Relaxed point defects in Bi2Mo3O12 (P21/c)

Each is one defect in a periodic cell, named by the atoms that it adds and removes. Nearby atoms may have rearranged, and its site needn't be the most stable one. Unless it was free, the lattice is the bulk crystal's, which may come from another functional.

Ge in place of one O atom (Bi16GeMo24O95, charge -2), relaxed in r2SCAN:
136
Lattice="4.9268 0 -10.8833 7.7082 -11.4661 -0.0292 -7.7082 -11.4661 0.0292" pbc="T T T"
O 2.529 -17.874 -10.622
O 2.531 -6.439 -10.64
O 2.783 -9.107 -10.157
O 5.518 -9.069 -10.159
O 1.647 -14.784 -10.082
O 9.401 -14.84 -10.142
O 5.662 -12.036 -10.072
Mo 4.164 -10.173 -10.073
O 10.48 -9.091 -10.13
O 5.481 -20.489 -9.988
Bi 3.824 -15.713 -10.042
O -2.088 -11.988 -9.998
O 9.844 -11.762 -9.977
Bi 3.861 -4.226 -10.037
Mo 4.156 -21.614 -9.947
O 2.062 -11.779 -9.855
Mo 7.646 -15.489 -9.778
Mo -0.061 -15.47 -9.689
O 5.322 -17.766 -9.467
O 5.88 -14.973 -9.324
O 5.895 -3.476 -9.268
O 5.336 -6.425 -9.211
O 7.824 -13.618 -8.805
Mo 9.62 -13.011 -8.839
O 3.606 -2.368 -8.76
O 3.594 -13.838 -8.732
Mo 1.92 -12.985 -8.675
O 0.145 -13.572 -8.595
O 0.317 -16.626 -8.491
O 7.994 -16.63 -8.55
O 4.223 -10.891 -8.33
Bi 1.758 -18.789 -8.247
O -3.553 -10.86 -8.241
Bi 1.7 -7.337 -8.242
O 3.197 -16.581 -8.066
Bi 5.696 -12.966 -8.129
O 3.218 -5.037 -8.081
Bi -2.065 -12.912 -8.036
Mo 5.476 -18.566 -7.879
O 7.077 -10.904 -7.857
O -0.581 -7.92 -7.753
O 3.91 -19.491 -7.672
O 3.8 -8.154 -7.7
O 7.216 -7.851 -7.727
Mo 5.452 -7.262 -7.677
O -0.961 -10.813 -7.448
O 9.593 -12.279 -7.278
O 2.058 -12.148 -7.135
O 1.532 -9.211 -7.101
O 9.17 -9.202 -7.092
O 5.418 -17.33 -6.715
Mo 7.444 -9.738 -6.649
O 5.211 -6.067 -6.486
Mo 3.211 -15.891 -6.351
Bi 3.562 -10.021 -6.402
O 1.782 -17.779 -6.302
O 1.856 -14.817 -6.315
Mo -0.214 -9.712 -6.346
O 5.692 -9.085 -6.3
O 1.986 -6.296 -6.32
Mo 3.242 -4.447 -6.344
O 4.562 -14.812 -6.188
O 1.895 -3.365 -6.228
O 4.611 -3.391 -6.133
Bi 3.601 -21.604 -5.999
O -2.935 -12.203 -5.675
O 4.886 -12.157 -5.695
O 7.796 -10.758 -5.235
Ge -2.048 -8.477 -5.086
O 0.392 -10.816 -5.023
O 0.607 -8.062 -4.905
O 0.208 -19.518 -4.727
O 3.176 -16.674 -4.654
O 6.941 -13.867 -4.71
O -0.784 -13.849 -4.709
Mo 1.607 -18.497 -4.585
Bi 1.366 -12.922 -4.595
Mo 1.958 -7.016 -4.559
O 3.196 -5.197 -4.586
Bi 1.35 -1.493 -4.592
O 2.872 -19.668 -4.537
O 3.263 -8.141 -4.537
O -0.345 -5.44 -4.461
O -0.378 -16.881 -4.439
Mo -2.505 -13.241 -4.288
Mo 5.202 -13.204 -4.309
O -4.268 -13.73 -3.782
O 3.459 -13.728 -3.843
O 2.932 -10.851 -3.711
O -4.699 -10.769 -3.619
O 5.422 -15.093 -3.255
O 1.129 -14.869 -3.261
Mo -0.52 -4.241 -3.28
O 1.148 -3.361 -3.292
Mo -0.518 -15.715 -3.21
O -2.268 -15.055 -3.151
O 5.585 -12.073 -3.079
O -2.116 -12.03 -3.134
Bi -0.827 -9.952 -2.987
O 1.708 -17.77 -2.877
Bi 6.941 -9.961 -2.803
O 1.792 -6.321 -2.845
Bi 3.226 -15.737 -2.685
O 0.771 -12.173 -2.589
O 8.419 -12.074 -2.646
Bi 3.2 -4.22 -2.627
O -3.123 -6.348 -2.364
O 4.586 -6.324 -2.363
O 1.39 -9.01 -2.288
O 1.301 -20.548 -2.195
Mo 2.982 -9.969 -2.211
O 4.751 -9.363 -2.188
Mo -4.734 -9.934 -2.064
O -2.941 -9.404 -2.063
O -0.425 -16.584 -1.69
O -0.411 -5.058 -1.738
O -0.994 -19.459 -1.585
O -0.98 -7.97 -1.628
Mo -2.724 -7.485 -1.138
Mo 4.953 -7.466 -1.135
O 2.701 -11.123 -0.989
Bi 1.072 -18.664 -0.891
Mo 0.794 -12.818 -0.884
O -5.015 -11.144 -0.902
Bi 1.093 -7.258 -0.893
Mo 0.749 -1.26 -0.871
O -0.552 -13.923 -0.847
O 2.173 -13.869 -0.751
O -0.752 -10.979 -0.802
O 7.056 -10.885 -0.84
O -4.494 -8.135 -0.767
O -0.585 -2.371 -0.818
O -5.596 -13.79 -0.717
O 3.248 -8.107 -0.713
O 2.417 -16.522 -0.306
O 2.378 -5.017 -0.244

Ge in place of one O atom (Bi16GeMo24O95, atomic moments summing to 1.8 μB), loosely relaxed in r2SCAN:
136
Lattice="4.9268 0 -10.8833 7.7082 -11.4661 -0.0292 -7.7082 -11.4661 0.0292" pbc="T T T"
O 2.542 -17.875 -10.624
O 2.589 -6.438 -10.592
O 2.856 -9.164 -10.197
O 10.459 -9.122 -10.168
O 9.345 -14.851 -10.124
O 1.572 -14.781 -10.135
O 5.642 -11.985 -10.06
O 5.469 -20.555 -10.009
Bi 3.782 -15.665 -10.03
O 1.605 -11.926 -9.996
Mo 4.285 -10.13 -10.026
O 5.588 -8.991 -9.998
Bi 3.772 -4.306 -9.994
Mo 4.121 -21.646 -9.907
O -2.402 -12.003 -9.919
O 9.874 -11.81 -9.864
Mo -0.106 -15.482 -9.705
Mo 7.621 -15.48 -9.74
O 5.837 -14.935 -9.295
O 5.857 -3.435 -9.322
O 5.305 -17.861 -9.164
O 5.32 -6.358 -9.189
O 3.508 -13.76 -8.776
O 7.826 -13.595 -8.667
Mo 9.602 -12.992 -8.667
O 0.268 -16.699 -8.562
Mo 1.804 -13.002 -8.61
O 3.529 -2.442 -8.637
O 7.974 -16.625 -8.512
O 0.153 -13.75 -8.38
O 4.15 -10.877 -8.345
O 4.134 -22.239 -8.186
Bi 1.702 -18.736 -8.23
Bi 1.667 -7.228 -8.225
O 3.147 -16.524 -8.069
Bi 5.649 -12.97 -8.105
Bi -2.124 -12.999 -8.029
O 3.146 -5.154 -8.042
O 7.039 -10.897 -7.855
O -0.682 -10.888 -7.808
O 3.776 -8.118 -7.656
O 7.205 -7.861 -7.708
Mo 5.443 -7.238 -7.678
O 3.775 -19.555 -7.587
Mo 5.418 -18.684 -7.631
O -0.521 -7.853 -7.644
O 9.707 -12.138 -7.158
O 2.009 -12.046 -7.169
O 9.171 -9.213 -7.054
O 1.461 -9.189 -7.042
Mo -0.31 -9.738 -6.596
Mo 7.404 -9.75 -6.634
O 5.261 -6.071 -6.463
O 5.209 -17.486 -6.441
O 1.794 -17.739 -6.291
Mo 3.214 -15.887 -6.33
O 1.911 -14.736 -6.286
Bi 3.53 -9.952 -6.34
O 1.75 -6.274 -6.272
Mo 3.201 -4.414 -6.332
O 1.88 -3.317 -6.292
Bi 3.529 -21.4 -6.183
O 4.6 -14.854 -6.223
O 5.692 -9.083 -6.246
O 4.596 -3.379 -6.208
O -2.002 -9.075 -6.144
O -2.841 -12.152 -5.702
O 4.855 -12.169 -5.698
O 0.085 -10.753 -5.204
O 7.742 -10.782 -5.245
O 0.363 -19.573 -4.655
O -0.716 -13.861 -4.732
O 3.039 -8.134 -4.659
O 3.067 -19.566 -4.647
Mo 1.708 -18.48 -4.555
O 3.108 -16.616 -4.596
O 6.954 -13.807 -4.64
Bi 1.419 -12.946 -4.565
O 0.324 -8.05 -4.623
Mo 1.714 -7.016 -4.558
O 3.153 -5.159 -4.621
O -0.18 -16.908 -4.452
Bi 1.44 -1.365 -4.474
O -0.208 -5.325 -4.416
Mo -2.438 -13.208 -4.343
Mo 5.241 -13.177 -4.296
O -4.867 -10.843 -3.886
O -4.193 -13.691 -3.784
O 3.472 -13.725 -3.825
O 2.905 -10.757 -3.747
Mo -0.466 -15.695 -3.286
O -2.242 -15.105 -3.305
O 1.172 -14.782 -3.256
O 5.444 -15.095 -3.239
Mo -0.465 -4.184 -3.185
O 1.183 -3.28 -3.15
O -2.039 -12.061 -3.133
O 5.574 -12.013 -3.083
Bi 7.016 -9.944 -2.865
O 1.787 -17.894 -2.803
Bi -0.659 -9.917 -2.829
O 1.818 -6.334 -2.837
O 8.409 -11.917 -2.663
Bi 3.291 -4.205 -2.672
Bi 3.274 -15.671 -2.646
O 0.757 -12.063 -2.612
O 4.665 -6.298 -2.388
Mo -4.632 -9.989 -2.285
O -2.923 -9.351 -2.29
O 4.794 -9.315 -2.259
O -3.111 -6.335 -2.3
Mo 3.041 -9.931 -2.209
O 1.364 -9.058 -2.177
O 1.369 -20.702 -2.03
O -0.392 -16.489 -1.744
O -0.386 -5.122 -1.707
O -0.925 -19.449 -1.565
O -0.945 -8 -1.592
Mo 5.012 -7.45 -1.165
Mo -2.711 -7.482 -1.095
Ge -3.984 -12.329 -1.019
O 2.846 -11.13 -1.024
O -0.713 -2.547 -0.991
Mo 0.772 -12.753 -0.89
O 6.952 -10.922 -0.866
Bi 1.118 -7.181 -0.9
Mo 0.321 -1.173 -0.887
Bi 1.159 -18.794 -0.835
O -0.581 -13.836 -0.841
O -0.629 -10.899 -0.849
O 3.277 -8.086 -0.8
O 2.132 -13.815 -0.73
O -5.565 -13.227 -0.588
O -4.371 -8.171 -0.642
O 2.302 -4.919 -0.321
O 2.36 -16.511 -0.24

Ge in place of one O atom (Bi16GeMo24O95, charge +2), loosely relaxed in r2SCAN:
136
Lattice="4.9268 0 -10.8833 7.7082 -11.4661 -0.0292 -7.7082 -11.4661 0.0292" pbc="T T T"
O 2.492 -6.387 -10.686
O 2.455 -17.939 -10.556
O 9.402 -14.784 -10.135
O 2.734 -9.082 -10.073
O 5.452 -9.065 -10.136
O 10.468 -9.146 -10.121
Bi 3.82 -4.176 -10.053
Mo 4.174 -21.599 -10.004
O 5.451 -20.4 -9.987
O 1.703 -14.806 -10.041
O -2.09 -12.008 -10.032
O 5.596 -12 -10.042
Mo 4.098 -10.155 -9.996
Bi 3.846 -15.681 -9.934
O 9.877 -11.788 -9.911
Mo 7.688 -15.472 -9.783
O 2.193 -11.781 -9.842
Mo -0.01 -15.49 -9.658
O 5.359 -17.772 -9.26
O 5.928 -14.929 -9.26
O 5.934 -3.475 -9.292
O 5.403 -6.449 -9.17
O 7.912 -13.56 -8.651
Mo 1.958 -12.976 -8.654
Mo 9.669 -12.95 -8.699
O 3.619 -2.372 -8.703
O 8.067 -16.639 -8.58
O 3.615 -13.876 -8.6
O 0.189 -13.582 -8.621
O 0.36 -16.638 -8.429
O -3.452 -10.845 -8.261
O 4.227 -10.848 -8.28
Bi 1.832 -7.25 -8.316
Bi 1.767 -18.649 -8.224
Bi -1.999 -12.984 -8.078
Bi 5.758 -12.951 -8.106
O 3.217 -5.091 -8.102
O -0.494 -8.057 -8.007
Mo 5.549 -18.82 -7.897
O 3.202 -16.665 -7.941
O 7.123 -10.858 -7.891
O -0.605 -10.96 -7.756
O 3.893 -19.593 -7.666
O 3.83 -8.142 -7.655
O 7.282 -7.831 -7.631
Mo 5.492 -7.254 -7.624
O 9.821 -12.078 -7.171
O 2.057 -12.133 -7.124
O 1.519 -9.183 -7.051
O 9.246 -9.196 -7.017
Mo -0.199 -9.768 -6.6
Mo 7.46 -9.741 -6.637
O 5.682 -17.779 -6.453
O 5.218 -6.057 -6.449
Mo 3.194 -4.448 -6.366
Bi 3.552 -21.529 -6.347
Bi 3.593 -10.023 -6.344
O 5.716 -9.107 -6.272
O 1.961 -6.284 -6.332
O 1.876 -3.334 -6.349
Mo 3.058 -15.914 -6.226
O 1.912 -17.72 -6.109
O 1.775 -14.778 -6.134
O -1.87 -9.045 -6.138
O 4.566 -3.414 -6.118
O 4.518 -15.058 -5.843
O -2.92 -12.163 -5.696
O 4.795 -12.164 -5.728
O 7.744 -10.811 -5.259
O 0.156 -10.705 -5.147
O 0.257 -7.77 -4.923
O 0.194 -19.629 -4.728
O -0.858 -13.825 -4.672
O 6.833 -13.804 -4.654
Ge -1.607 -7.105 -4.683
Mo 1.857 -6.928 -4.561
O 3.054 -5.185 -4.577
Bi 1.295 -1.463 -4.584
O 2.982 -19.663 -4.524
Mo 1.594 -18.627 -4.52
Bi 1.313 -12.874 -4.514
O 3.015 -8.182 -4.474
O -0.377 -16.874 -4.413
O -0.743 -5.35 -4.355
Mo -2.566 -13.196 -4.299
Mo 5.137 -13.108 -4.272
O -4.343 -13.718 -3.822
O 3.38 -13.608 -3.799
O -4.907 -10.806 -3.748
O 2.824 -10.802 -3.722
O 1.047 -3.369 -3.302
Mo -0.588 -15.686 -3.215
O -2.353 -15.053 -3.167
O 1.039 -14.767 -3.233
O -2.218 -12.032 -3.084
O 5.509 -11.906 -3.108
Mo -0.641 -4.108 -3.11
Bi 3.138 -15.754 -3.014
O 5.378 -14.888 -2.998
O 1.702 -17.793 -2.905
O 1.633 -6.312 -2.872
Bi -0.836 -10.034 -2.752
Bi 6.877 -9.902 -2.837
O 8.366 -12.06 -2.671
O 0.623 -12.061 -2.558
Bi 3.177 -4.142 -2.621
O -3.112 -6.319 -2.461
O 1.283 -20.447 -2.279
O 4.536 -6.27 -2.328
Mo -4.795 -9.918 -2.243
Mo 2.935 -9.947 -2.201
O -3.02 -9.339 -2.231
O 4.709 -9.314 -2.221
O 1.256 -9.078 -2.198
O -0.446 -16.544 -1.696
O -0.469 -5.017 -1.65
O -1.039 -19.417 -1.579
O -1.044 -7.99 -1.613
Mo -2.8 -7.431 -1.179
Mo 4.903 -7.448 -1.146
O -5.057 -11.067 -1.017
O 2.732 -11.126 -1.005
Bi 1.052 -18.619 -0.896
O 7.081 -10.833 -0.867
O -0.545 -2.385 -0.866
Mo 0.781 -1.253 -0.91
O -5.55 -13.767 -0.823
Mo 0.72 -12.796 -0.842
O -0.823 -10.939 -0.793
O -4.515 -8.062 -0.795
O 3.174 -8.125 -0.778
Bi 1.047 -7.291 -0.826
O -0.612 -13.911 -0.742
O 2.1 -13.804 -0.696
O 2.374 -16.493 -0.27
O 2.439 -5.024 -0.207

Ge in place of one O atom (Bi16GeMo24O95, charge +4), loosely relaxed in r2SCAN:
136
Lattice="4.9268 0 -10.8833 7.7082 -11.4661 -0.0292 -7.7082 -11.4661 0.0292" pbc="T T T"
O 2.516 -17.963 -10.607
O 2.531 -6.409 -10.607
O 9.469 -14.885 -10.144
O 5.775 -12.018 -10.138
O 2.735 -9.105 -10.073
O 5.454 -9.025 -10.123
Mo 4.152 -21.66 -9.958
Bi 3.924 -15.604 -10.011
O 1.774 -14.771 -10.021
O -2.206 -12.042 -10.034
Mo 4.117 -10.144 -10.03
O 5.349 -20.409 -9.899
O 10.035 -11.859 -9.932
O 2.22 -11.796 -9.859
O 10.371 -9.209 -9.948
Bi 3.957 -4.306 -9.935
Mo 7.769 -15.496 -9.761
Mo 0.094 -15.489 -9.572
O 5.999 -14.889 -9.367
O 5.368 -17.772 -9.303
O 5.377 -6.388 -9.291
O 6.016 -3.5 -9.218
O 7.977 -13.614 -8.719
Mo 9.749 -12.998 -8.698
O 8.056 -16.673 -8.562
O 3.692 -13.827 -8.631
O 0.242 -13.555 -8.63
Mo 2.017 -12.954 -8.637
O 3.662 -2.45 -8.628
Bi 1.811 -19.087 -8.497
O 0.544 -16.613 -8.345
O 4.292 -10.882 -8.337
Bi 1.858 -7.266 -8.283
Bi 5.828 -12.926 -8.181
O -3.412 -10.869 -8.215
Bi -1.964 -12.995 -8.071
O -0.483 -8.102 -8.08
O 7.184 -10.954 -7.971
O 7.287 -8.04 -7.957
O 3.254 -5.162 -8.037
Mo 5.593 -18.818 -7.931
O 3.366 -16.534 -7.84
O -0.555 -10.988 -7.832
Mo 5.566 -7.325 -7.8
O 3.863 -8.136 -7.673
O 3.889 -19.53 -7.603
O 9.832 -12.112 -7.197
O 2.125 -12.049 -7.125
O 9.277 -9.273 -7.046
O 1.522 -9.167 -7.002
Mo -0.207 -9.806 -6.651
Mo 7.465 -9.84 -6.697
O 5.555 -6.185 -6.572
O 5.852 -17.76 -6.534
Mo 2.499 -16.201 -6.353
O 1.684 -14.67 -6.421
Bi 3.588 -10.06 -6.39
O 5.773 -9.185 -6.365
O 1.827 -3.304 -6.368
Bi 3.642 -21.51 -6.295
O 1.942 -6.274 -6.29
Mo 3.13 -4.435 -6.327
O -1.872 -9.084 -6.223
O 4.541 -3.475 -6.065
O 1.471 -17.714 -5.948
O -2.895 -12.173 -5.664
O 4.777 -12.182 -5.7
O 7.734 -10.913 -5.324
O 0.106 -10.741 -5.187
O 3.58 -16.151 -4.985
O 0.086 -19.761 -4.757
O 0.195 -7.66 -4.822
O 2.993 -19.641 -4.677
Ge -1.651 -6.927 -4.669
O -0.899 -13.862 -4.585
O 6.739 -13.774 -4.607
Bi 1.264 -12.929 -4.617
Bi 1.249 -1.479 -4.593
Mo 1.83 -6.894 -4.508
O 3.021 -5.153 -4.548
Mo 1.504 -18.814 -4.397
O 2.963 -8.17 -4.416
O -0.736 -16.898 -4.239
Mo -2.597 -13.163 -4.228
Mo 5.116 -13.017 -4.185
O -0.884 -5.206 -4.225
O 3.357 -13.632 -3.857
O -4.367 -13.696 -3.809
O 2.824 -10.781 -3.815
O -4.84 -10.745 -3.696
O 1.065 -14.881 -3.408
O 0.99 -3.35 -3.261
Mo -0.657 -15.649 -3.128
O 1.674 -17.695 -2.977
O -2.37 -14.95 -2.952
O -2.235 -11.975 -3.047
O 5.452 -11.791 -3.038
Bi 6.873 -9.856 -2.862
Mo -0.696 -4.029 -2.914
O 5.343 -14.741 -2.794
Bi -0.833 -9.973 -2.764
O 1.641 -6.236 -2.824
O 8.363 -11.99 -2.711
Bi 3.1 -15.487 -2.602
O 0.648 -12.064 -2.623
Bi 3.124 -4.107 -2.557
O 1.364 -20.219 -2.544
O 4.59 -17.678 -2.383
O 4.557 -6.172 -2.375
Mo 2.949 -9.908 -2.309
O 4.717 -9.232 -2.327
Mo -4.789 -9.818 -2.223
O -3.001 -9.299 -2.176
O 1.268 -9.061 -2.228
O -1.013 -19.387 -1.618
O -0.356 -16.48 -1.571
O -1.036 -7.95 -1.616
O -0.475 -5.045 -1.537
Mo 4.912 -7.394 -1.236
O 2.781 -11.1 -1.115
Mo -2.796 -7.387 -1.142
O 2.24 -13.831 -1.009
O -5.23 -10.882 -0.968
O -0.476 -2.422 -1.031
Mo 0.77 -1.203 -0.955
Bi 1.038 -18.465 -0.921
O -5.515 -13.642 -0.88
Mo 0.841 -12.772 -0.934
O 7.097 -10.765 -0.864
O -0.483 -13.895 -0.802
O -0.747 -10.926 -0.817
O 3.218 -8.08 -0.816
O -4.532 -7.999 -0.804
Bi 1.05 -7.272 -0.837
O 2.43 -16.474 -0.329
O 2.521 -4.996 -0.132

Ge in place of one O atom (Bi16GeMo24O95, charge -1, atomic moments summing to 0.9 μB), loosely relaxed in r2SCAN:
136
Lattice="4.9268 0 -10.8833 7.7082 -11.4661 -0.0292 -7.7082 -11.4661 0.0292" pbc="T T T"
O 2.518 -17.885 -10.618
O 2.645 -6.434 -10.59
O 2.851 -9.159 -10.182
O 10.45 -9.142 -10.164
O 9.361 -14.865 -10.135
O 1.589 -14.798 -10.132
O 5.649 -11.989 -10.066
O 5.463 -20.552 -9.998
Bi 3.783 -15.676 -10.032
O 1.628 -11.956 -10.019
Mo 4.275 -10.14 -10.026
O 5.59 -9.016 -10.019
Bi 3.757 -4.338 -10.03
Mo 4.123 -21.655 -9.912
O -2.381 -12.005 -9.933
O 9.869 -11.828 -9.86
Mo -0.097 -15.494 -9.711
Mo 7.629 -15.486 -9.74
O 5.85 -14.942 -9.297
O 5.87 -3.454 -9.332
O 5.318 -17.851 -9.173
O 5.347 -6.385 -9.173
O 3.529 -13.778 -8.771
O 7.846 -13.611 -8.656
Mo 9.619 -13.003 -8.652
O 0.274 -16.713 -8.566
Mo 1.816 -13.016 -8.609
O 3.539 -2.446 -8.644
O 7.988 -16.638 -8.519
O 0.161 -13.761 -8.385
O 4.153 -10.892 -8.347
Bi 1.68 -7.254 -8.255
O 4.144 -22.258 -8.199
Bi 1.714 -18.743 -8.23
O 3.15 -16.54 -8.066
Bi 5.648 -12.979 -8.108
O 3.168 -5.168 -8.069
Bi -2.108 -13.013 -8.049
O 7.052 -10.908 -7.851
O -0.677 -10.903 -7.796
O 3.787 -8.142 -7.664
O -0.514 -7.867 -7.666
O 7.217 -7.874 -7.689
Mo 5.449 -7.258 -7.661
O 3.791 -19.55 -7.602
Mo 5.433 -18.687 -7.645
O 2.032 -12.062 -7.153
O 9.728 -12.136 -7.146
O 1.47 -9.201 -7.049
O 9.182 -9.226 -7.045
Mo 7.414 -9.758 -6.632
Mo -0.301 -9.746 -6.587
O 5.236 -17.492 -6.448
O 5.246 -6.09 -6.447
Mo 3.199 -4.437 -6.354
O 1.889 -3.328 -6.351
O 1.807 -17.753 -6.285
Mo 3.222 -15.898 -6.329
O 1.916 -14.753 -6.278
Bi 3.524 -9.979 -6.336
O 1.794 -6.285 -6.304
Bi 3.543 -21.42 -6.173
O 4.607 -14.862 -6.227
O 5.696 -9.099 -6.244
O 4.6 -3.407 -6.206
O -1.986 -9.077 -6.135
O -2.821 -12.181 -5.735
O 4.865 -12.175 -5.7
O 0.094 -10.755 -5.196
O 7.752 -10.784 -5.233
O 0.362 -19.576 -4.654
O -0.708 -13.875 -4.74
O 3.043 -8.144 -4.658
O 0.329 -8.035 -4.669
O 3.064 -19.593 -4.631
O 3.13 -16.635 -4.599
O 6.956 -13.816 -4.637
Mo 1.725 -7.013 -4.574
O 3.118 -5.155 -4.623
Mo 1.718 -18.492 -4.547
O -0.176 -16.914 -4.457
Bi 1.434 -12.943 -4.55
Bi 1.47 -1.34 -4.493
Mo -2.429 -13.227 -4.363
O -0.167 -5.31 -4.441
Mo 5.246 -13.183 -4.292
O -4.813 -10.931 -4.016
O -4.189 -13.715 -3.817
O 3.481 -13.731 -3.826
O 2.895 -10.77 -3.759
Mo -0.459 -15.701 -3.288
O -2.237 -15.112 -3.31
O 5.448 -15.107 -3.25
O 1.175 -14.793 -3.251
O -2.046 -12.072 -3.152
Mo -0.45 -4.174 -3.206
O 5.59 -12.022 -3.081
O 1.188 -3.265 -3.135
O 1.792 -17.881 -2.806
Bi -0.771 -9.889 -2.796
Bi 7.041 -9.913 -2.85
O 1.809 -6.353 -2.845
O 8.491 -11.873 -2.656
Bi 3.291 -4.198 -2.669
Bi 3.294 -15.71 -2.641
O 0.755 -12.08 -2.599
O 4.649 -6.299 -2.389
Mo -4.689 -10.116 -2.338
O 4.773 -9.314 -2.271
O -3.157 -6.336 -2.273
Mo 3.02 -9.933 -2.219
O -2.961 -9.29 -2.244
O 1.341 -9.072 -2.182
O 1.351 -20.656 -2.024
O -0.403 -16.499 -1.748
O -0.386 -5.113 -1.73
O -0.955 -19.448 -1.559
O -0.945 -7.999 -1.577
Mo 4.991 -7.456 -1.168
Mo -2.751 -7.51 -1.077
Ge -3.992 -12.329 -1.013
O 2.845 -11.132 -1.031
O -0.701 -2.523 -1.01
Mo 0.777 -12.769 -0.89
O 6.962 -10.929 -0.872
Bi 1.1 -7.2 -0.914
Mo 0.351 -1.166 -0.897
Bi 1.166 -18.807 -0.823
O -0.575 -13.856 -0.836
O -0.671 -10.915 -0.844
O 3.259 -8.103 -0.808
O 2.144 -13.823 -0.727
O -5.548 -13.264 -0.565
O -4.391 -8.094 -0.495
O 2.318 -4.927 -0.33
O 2.373 -16.507 -0.245

Ge in place of one O atom (Bi16GeMo24O95, charge +1, atomic moments summing to 0.9 μB), loosely relaxed in r2SCAN:
136
Lattice="4.9268 0 -10.8833 7.7082 -11.4661 -0.0292 -7.7082 -11.4661 0.0292" pbc="T T T"
O 2.547 -17.875 -10.629
O 2.592 -6.422 -10.589
O 2.862 -9.142 -10.188
O 10.464 -9.132 -10.193
O 1.564 -14.796 -10.14
O 9.347 -14.847 -10.113
O 5.644 -11.983 -10.063
O 1.606 -11.934 -10.053
O 5.461 -20.568 -10
Bi 3.788 -15.689 -10.027
Mo 4.29 -10.116 -10.022
O 5.599 -8.983 -9.998
Bi 3.77 -4.315 -9.987
Mo 4.116 -21.654 -9.929
O -2.419 -12.017 -9.949
O 9.868 -11.811 -9.878
Mo -0.106 -15.502 -9.694
Mo 7.616 -15.483 -9.734
O 5.831 -14.941 -9.295
O 5.863 -3.439 -9.318
O 5.29 -17.873 -9.161
O 5.315 -6.35 -9.183
O 3.489 -13.767 -8.779
O 7.817 -13.595 -8.673
Mo 9.594 -12.996 -8.687
Mo 1.797 -13.008 -8.641
O 3.53 -2.438 -8.639
O 0.263 -16.716 -8.548
O 7.969 -16.626 -8.508
O 0.16 -13.759 -8.382
O 4.153 -10.871 -8.348
O 4.128 -22.265 -8.195
Bi 1.689 -18.733 -8.228
Bi 1.667 -7.237 -8.222
O 3.141 -16.531 -8.066
Bi 5.646 -12.967 -8.111
Bi -2.149 -13.007 -8.022
O 3.141 -5.147 -8.038
O -0.679 -10.901 -7.833
O 7.03 -10.905 -7.841
O -0.517 -7.857 -7.653
O 7.203 -7.861 -7.694
Mo 5.445 -7.229 -7.672
O 3.765 -19.582 -7.591
Mo 5.421 -18.701 -7.63
O 3.782 -8.114 -7.645
O 9.692 -12.156 -7.166
O 1.991 -12.038 -7.226
O 9.171 -9.221 -7.069
O 1.461 -9.199 -7.049
Mo -0.308 -9.752 -6.618
Mo 7.406 -9.755 -6.626
O 5.257 -6.06 -6.46
O 5.209 -17.508 -6.44
O 1.799 -17.753 -6.286
Mo 3.205 -15.888 -6.328
O 1.906 -14.732 -6.288
Bi 3.545 -9.94 -6.329
O 1.75 -6.278 -6.269
Mo 3.207 -4.419 -6.328
O 1.875 -3.318 -6.259
Bi 3.534 -21.398 -6.248
O 4.595 -14.863 -6.219
O -2.012 -9.089 -6.184
O 5.697 -9.088 -6.225
O 4.597 -3.378 -6.222
O -2.85 -12.162 -5.714
O 4.851 -12.176 -5.705
O 0.07 -10.764 -5.221
O 7.769 -10.783 -5.24
O -0.724 -13.86 -4.727
O 6.955 -13.832 -4.673
O 3.044 -8.141 -4.663
O 0.355 -19.572 -4.646
O 3.055 -19.592 -4.625
O 3.101 -16.619 -4.595
Bi 1.404 -12.946 -4.558
O 0.326 -8.069 -4.628
Mo 1.711 -7.029 -4.561
O 3.174 -5.172 -4.628
Bi 1.371 -1.479 -4.555
Mo 1.712 -18.489 -4.549
O -0.182 -16.903 -4.447
O -0.231 -5.357 -4.416
Mo -2.449 -13.207 -4.343
Mo 5.228 -13.182 -4.304
O -4.206 -13.696 -3.807
O 3.471 -13.721 -3.824
O -4.854 -10.876 -3.662
O 2.913 -10.759 -3.746
Mo -0.469 -15.692 -3.281
O -2.248 -15.102 -3.3
O 1.168 -14.776 -3.252
O 5.446 -15.09 -3.234
Mo -0.477 -4.203 -3.195
O 1.18 -3.295 -3.178
O -2.052 -12.054 -3.138
O 5.583 -12.019 -3.103
Bi 7.022 -9.89 -2.868
O 1.791 -17.89 -2.8
Bi -0.631 -9.909 -2.831
O 1.818 -6.334 -2.845
O 8.374 -11.975 -2.664
Bi 3.304 -4.224 -2.68
Bi 3.267 -15.676 -2.645
O 0.75 -12.052 -2.612
O 4.661 -6.287 -2.394
O 4.811 -9.311 -2.264
O -3.086 -6.318 -2.306
Mo -4.586 -9.935 -2.221
Mo 3.054 -9.934 -2.209
O -2.861 -9.313 -2.231
O 1.378 -9.058 -2.172
O 1.356 -20.69 -2.005
O -0.39 -16.489 -1.739
O -0.383 -5.107 -1.702
O -0.923 -19.434 -1.579
O -0.912 -7.968 -1.586
Mo 5.011 -7.442 -1.173
Mo -2.681 -7.466 -1.102
Ge -3.906 -12.327 -1.023
O 2.861 -11.135 -1.028
O -0.625 -2.506 -0.99
Mo 0.763 -12.753 -0.889
O 6.987 -10.928 -0.883
Bi 1.137 -7.177 -0.892
Mo 0.426 -1.152 -0.914
Bi 1.161 -18.778 -0.839
O -0.593 -13.83 -0.838
O -0.637 -10.888 -0.844
O 3.29 -8.091 -0.804
O 2.121 -13.816 -0.735
O -4.37 -8.168 -0.684
O -5.556 -13.224 -0.545
O 2.303 -4.925 -0.317
O 2.365 -16.511 -0.238
